Relaxed structures: R3m BaTiO3(11-20) on Fd-3m Si(100)

4 cells of BaTiO3(11-20) on 6 of Si(100), with [1-102] along [001]; the film is strained by +1.8% and −4.1% in the plane and +0.6% along its normal. The learned potential PET-MAD placed the film on the substrate, for up to three pairs of terminations. DFT then relaxed up to 6 Å on each side of the interface, with the rest of the substrate held and the rest of the film rigid, and the same atoms of each slab alone.

The interface (28 Ba, 12 H, 84 O, 102 Si and 28 Ti atoms), relaxed in r2SCAN+rVV10:
254
Lattice="3.8403 3.8403 0 -11.5209 11.5209 0 0 0 57.6" pbc="T T F"
H -1.918 5.5 6.814
H 1.923 5.5 6.814
H -5.758 9.34 6.814
H -1.918 9.34 6.814
H -9.598 13.18 6.814
H -5.758 13.18 6.814
H -1.926 3.691 7.964
H 1.915 3.691 7.964
H -5.766 7.531 7.964
H -1.926 7.531 7.964
H -9.606 11.371 7.964
H -5.766 11.371 7.964
Si -1.92 2.223 8.188
Si 1.92 2.223 8.188
Si -5.761 6.063 8.188
Si -1.92 6.063 8.188
Si -9.601 9.904 8.188
Si -5.761 9.904 8.188
Si -0.001 1.895 9.479
Si -3.842 5.736 9.479
Si -0.001 5.736 9.479
Si -7.682 9.576 9.479
Si -3.842 9.576 9.479
Si -7.682 13.416 9.479
Si 0 3.818 10.835
Si -3.84 7.658 10.835
Si 0 7.658 10.835
Si -7.68 11.498 10.835
Si -3.84 11.498 10.835
Si -7.68 15.339 10.835
Si -1.92 3.842 12.191
Si 1.92 3.842 12.191
Si -5.761 7.683 12.191
Si -1.92 7.683 12.191
Si -9.601 11.523 12.191
Si -5.761 11.523 12.191
Si -1.92 1.92 13.546
Si 1.92 1.92 13.546
Si -5.76 5.76 13.546
Si -1.92 5.76 13.546
Si -9.601 9.601 13.546
Si -5.76 9.601 13.546
Si 0 1.92 14.904
Si -3.84 5.76 14.904
Si 0 5.76 14.904
Si -7.681 9.601 14.904
Si -3.84 9.601 14.904
Si -7.681 13.441 14.904
Si 0 0 16.261
Si -3.84 3.84 16.261
Si 0 3.84 16.261
Si -7.681 7.681 16.261
Si -3.84 7.681 16.261
Si -7.681 11.521 16.261
Si -1.92 3.84 17.619
Si 1.92 3.84 17.619
Si -5.76 7.681 17.619
Si -1.92 7.681 17.619
Si -9.601 11.521 17.619
Si -5.76 11.521 17.619
Si -1.92 1.92 18.977
Si 1.92 1.92 18.977
Si -5.76 5.76 18.977
Si -1.92 5.76 18.977
Si -9.601 9.601 18.977
Si -5.76 9.601 18.977
Si 0 1.92 20.334
Si -3.84 5.76 20.334
Si 0 5.76 20.334
Si -7.681 9.601 20.334
Si -3.84 9.601 20.334
Si -7.681 13.441 20.334
Si 0 0 21.692
Si -3.84 3.84 21.692
Si 0 3.84 21.692
Si -7.681 7.681 21.692
Si -3.84 7.681 21.692
Si -7.681 11.521 21.692
Si -1.92 3.84 23.05
Si 1.92 3.84 23.05
Si -5.76 7.681 23.05
Si -1.92 7.681 23.05
Si -9.601 11.521 23.05
Si -5.76 11.521 23.05
Si -1.92 1.92 24.408
Si 1.92 1.92 24.408
Si -5.76 5.76 24.408
Si -1.92 5.76 24.408
Si -9.601 9.601 24.408
Si -5.76 9.601 24.408
Si -0.011 5.794 25.696
Si -7.689 13.438 25.702
Si 0.006 1.902 25.79
Si -7.681 9.577 25.814
Si -3.818 9.575 25.759
Si -3.846 5.8 25.856
Si -0.004 3.911 27.036
Si -0.069 7.624 27.13
Si -7.749 11.581 27.086
Si -7.675 15.282 27.117
Si -3.771 11.438 27.162
Si -3.826 7.771 27.273
Si -1.925 3.78 28.353
Si 1.89 3.873 28.412
Si -5.792 11.525 28.356
Si -9.627 11.457 28.543
Si -5.743 7.713 28.7
Si -1.871 7.723 28.677
Si 1.171 1.946 29.61
Si -6.719 9.778 29.648
Si -1.271 1.923 29.652
Si -2.438 5.612 29.718
Si -9.054 9.465 29.766
Si -4.986 5.817 29.98
O -1.546 5.194 31.119
O 1.706 2.112 31.203
O -6.737 10.555 31.166
O -3.917 8.037 31.422
Ba -4.443 10.392 32.315
Ba -7.377 13.226 32.315
Ba 1.193 4.641 32.414
Ti -4.95 7.178 32.524
Ba -1.666 7.588 32.514
O -6.403 8.329 32.589
Ti -7.898 10 32.623
O -9.238 11.273 32.586
Ti 0.751 1.406 32.733
O -0.582 2.656 32.676
Ti -2.146 4.326 32.735
O -3.517 5.495 32.794
O -3.049 3.068 33.848
O 3.619 4.006 33.763
O -8.829 8.873 33.847
O -6.876 10.844 33.928
O 1.752 2.154 34.018
O -1.082 5.069 33.984
O -2.145 9.816 33.978
O -4.031 7.923 34.103
O 1.37 4.565 35.35
Ti -3.163 9.065 35.341
O -7.305 13.227 35.336
Ba -0.673 2.751 35.419
Ti 2.665 3.249 35.409
Ba -3.606 5.676 35.449
Ti -0.229 6.164 35.419
O -1.511 7.434 35.38
Ba -6.423 8.479 35.357
O -4.482 10.379 35.38
Ba -9.286 11.35 35.383
Ti -5.989 11.89 35.373
O -0.112 0.323 36.749
O 1.808 2.232 36.787
O -2.992 3.188 36.774
O -1.065 5.093 36.786
O -5.91 6.071 36.815
O -8.784 8.969 36.767
O -6.868 10.883 36.767
O -3.966 7.984 36.853
Ti 0.697 1.331 38.211
O -0.558 2.688 38.221
Ti -2.183 4.211 38.211
Ba 1.252 4.676 38.216
O -3.439 5.568 38.221
Ti -5.063 7.091 38.211
Ba -1.629 7.556 38.216
O -6.319 8.448 38.221
Ti -7.943 9.972 38.211
Ba -4.509 10.437 38.216
O -9.199 11.328 38.221
Ba -7.389 13.317 38.216
O -0.111 0.333 39.628
O -2.992 3.213 39.628
O -5.872 6.094 39.628
O -8.752 8.974 39.628
O 1.807 2.255 39.66
O -1.074 5.135 39.66
O -3.954 8.015 39.66
O -6.834 10.895 39.66
Ba -0.668 2.756 41.059
Ti 2.617 3.251 41.054
O 1.362 4.608 41.063
Ba -3.549 5.636 41.059
Ti -0.263 6.131 41.054
O -1.518 7.488 41.063
Ba -6.429 8.516 41.059
Ti -3.143 9.012 41.054
O -4.399 10.368 41.063
Ba -9.309 11.397 41.059
Ti -6.023 11.892 41.054
O -7.279 13.248 41.063
O -0.113 0.335 42.502
O 1.809 2.253 42.47
O -2.994 3.215 42.502
O -1.072 5.134 42.47
O -5.874 6.095 42.502
O -3.952 8.014 42.47
O -8.754 8.975 42.502
O -6.832 10.894 42.47
Ti 0.697 1.331 43.897
O -0.558 2.688 43.906
Ti -2.183 4.211 43.897
Ba 1.252 4.676 43.901
O -3.439 5.568 43.906
Ti -5.063 7.091 43.897
Ba -1.629 7.556 43.901
O -6.319 8.448 43.906
Ti -7.943 9.972 43.897
Ba -4.509 10.437 43.901
O -9.199 11.328 43.906
Ba -7.389 13.317 43.901
O -0.111 0.333 45.313
O 1.807 2.255 45.345
O -2.992 3.213 45.313
O -1.074 5.135 45.345
O -5.872 6.094 45.313
O -3.954 8.015 45.345
O -8.752 8.974 45.313
O -6.834 10.895 45.345
Ba -0.659 2.778 46.714
Ba -3.539 5.658 46.714
Ba -6.419 8.539 46.714
Ba -9.3 11.419 46.714
Ti 2.669 3.331 46.751
O 1.359 4.611 46.753
Ti -0.212 6.211 46.751
O -1.521 7.491 46.753
Ti -3.092 9.092 46.751
O -4.402 10.371 46.753
Ti -5.972 11.972 46.751
O -7.282 13.251 46.753
O 1.733 2.198 48.062
O -1.147 5.078 48.062
O -4.028 7.958 48.062
O -6.908 10.838 48.062
O 3.631 4.033 48.254
O 0.751 6.913 48.254
O -2.129 9.793 48.254
O -5.01 12.674 48.254
Ti 0.858 1.469 49.461
O -0.664 2.606 49.545
Ti -2.023 4.35 49.461
O -3.544 5.487 49.545
Ti -4.903 7.23 49.461
O -6.425 8.367 49.545
Ti -7.783 10.11 49.461
O -9.305 11.247 49.545
Ba 1.243 4.649 49.776
Ba -1.637 7.529 49.776
Ba -4.518 10.409 49.776
Ba -7.398 13.29 49.776
O 1.777 2.217 50.761
O -1.104 5.097 50.761
O -3.984 7.977 50.761
O -6.864 10.857 50.761

The strained slab of R3m BaTiO3(11-20) alone (28 Ba, 84 O and 28 Ti atoms), relaxed in r2SCAN+rVV10:
140
Lattice="3.8403 3.8403 0 -11.5209 11.5209 0 0 0 33.6" pbc="T T F"
O 1.758 2.191 7.117
O -1.122 5.072 7.116
O -4.001 7.952 7.117
O -6.883 10.832 7.116
Ba 1.223 4.605 8.091
Ba -1.657 7.485 8.095
Ba -4.537 10.366 8.091
Ba -7.417 13.246 8.093
O -0.69 2.577 8.325
O -3.571 5.457 8.325
O -6.45 8.337 8.324
O -9.331 11.217 8.325
Ti 0.843 1.424 8.4
Ti -2.037 4.304 8.4
Ti -4.917 7.184 8.4
Ti -7.798 10.064 8.4
O 3.591 3.992 9.597
O 0.712 6.872 9.597
O -2.168 9.753 9.598
O -5.048 12.632 9.597
O 1.694 2.151 9.815
O -1.186 5.031 9.815
O -4.065 7.911 9.815
O -6.946 10.791 9.815
Ba -0.68 2.735 11.137
Ti 2.651 3.299 11.112
O 1.326 4.567 11.103
Ba -3.561 5.616 11.138
Ti -0.229 6.179 11.112
O -1.554 7.447 11.103
Ba -6.44 8.495 11.137
Ti -3.11 9.06 11.112
O -4.435 10.328 11.104
Ba -9.321 11.376 11.138
Ti -5.99 11.94 11.112
O -7.315 13.208 11.103
O -0.137 0.31 12.507
O -3.017 3.19 12.507
O -5.897 6.07 12.508
O -8.777 8.95 12.507
O 1.794 2.215 12.554
O -1.087 5.095 12.554
O -3.967 7.976 12.554
O -6.847 10.856 12.554
Ti 0.701 1.333 13.944
Ti -2.179 4.213 13.944
Ba 1.256 4.678 13.948
Ti -5.059 7.093 13.944
Ba -1.624 7.558 13.948
Ti -7.939 9.973 13.944
Ba -4.505 10.438 13.948
Ba -7.385 13.318 13.948
O -0.554 2.689 13.953
O -3.434 5.57 13.953
O -6.315 8.45 13.953
O -9.195 11.33 13.953
O -0.107 0.335 15.36
O 1.811 2.256 15.392
O -2.987 3.215 15.36
O -1.069 5.137 15.392
O -5.868 6.095 15.36
O -3.95 8.017 15.392
O -8.748 8.976 15.36
O -6.83 10.897 15.392
Ba -0.664 2.758 16.791
Ti 2.622 3.253 16.787
O 1.366 4.61 16.796
Ba -3.545 5.638 16.791
Ti -0.259 6.133 16.787
O -1.514 7.49 16.796
Ba -6.425 8.518 16.791
Ti -3.139 9.013 16.787
O -4.394 10.37 16.796
Ba -9.305 11.398 16.791
Ti -6.019 11.894 16.787
O -7.275 13.25 16.796
O -0.109 0.336 18.235
O 1.813 2.255 18.203
O -2.99 3.216 18.235
O -1.067 5.135 18.203
O -5.87 6.097 18.235
O -3.947 8.015 18.203
O -8.75 8.977 18.235
O -6.828 10.896 18.203
Ti 0.701 1.333 19.629
O -0.554 2.689 19.639
Ti -2.179 4.213 19.629
Ba 1.256 4.678 19.634
O -3.434 5.57 19.639
Ti -5.059 7.093 19.629
Ba -1.624 7.558 19.634
O -6.315 8.45 19.639
Ti -7.939 9.973 19.629
Ba -4.505 10.438 19.634
O -9.195 11.33 19.639
Ba -7.385 13.318 19.634
O -0.107 0.335 21.046
O -2.987 3.215 21.046
O -5.868 6.095 21.046
O -8.748 8.976 21.046
O 1.811 2.256 21.078
O -1.069 5.137 21.078
O -3.95 8.017 21.078
O -6.83 10.897 21.078
Ba -0.655 2.78 22.447
Ba -3.535 5.66 22.447
Ba -6.415 8.54 22.447
Ba -9.295 11.421 22.447
Ti 2.673 3.333 22.483
O 1.363 4.612 22.485
Ti -0.207 6.213 22.483
O -1.517 7.493 22.485
Ti -3.088 9.093 22.483
O -4.397 10.373 22.485
Ti -5.968 11.974 22.483
O -7.278 13.253 22.485
O 1.737 2.2 23.795
O -1.143 5.08 23.795
O -4.023 7.96 23.795
O -6.904 10.84 23.795
O 3.635 4.035 23.986
O 0.755 6.915 23.986
O -2.125 9.795 23.986
O -5.005 12.675 23.986
Ti 0.862 1.471 25.194
Ti -2.018 4.351 25.194
Ti -4.899 7.232 25.194
Ti -7.779 10.112 25.194
O -0.66 2.608 25.278
O -3.54 5.488 25.278
O -6.421 8.368 25.278
O -9.301 11.249 25.278
Ba 1.247 4.651 25.508
Ba -1.633 7.531 25.508
Ba -4.513 10.411 25.508
Ba -7.394 13.291 25.508
O 1.781 2.218 26.493
O -1.099 5.098 26.493
O -3.979 7.979 26.493
O -6.86 10.859 26.493
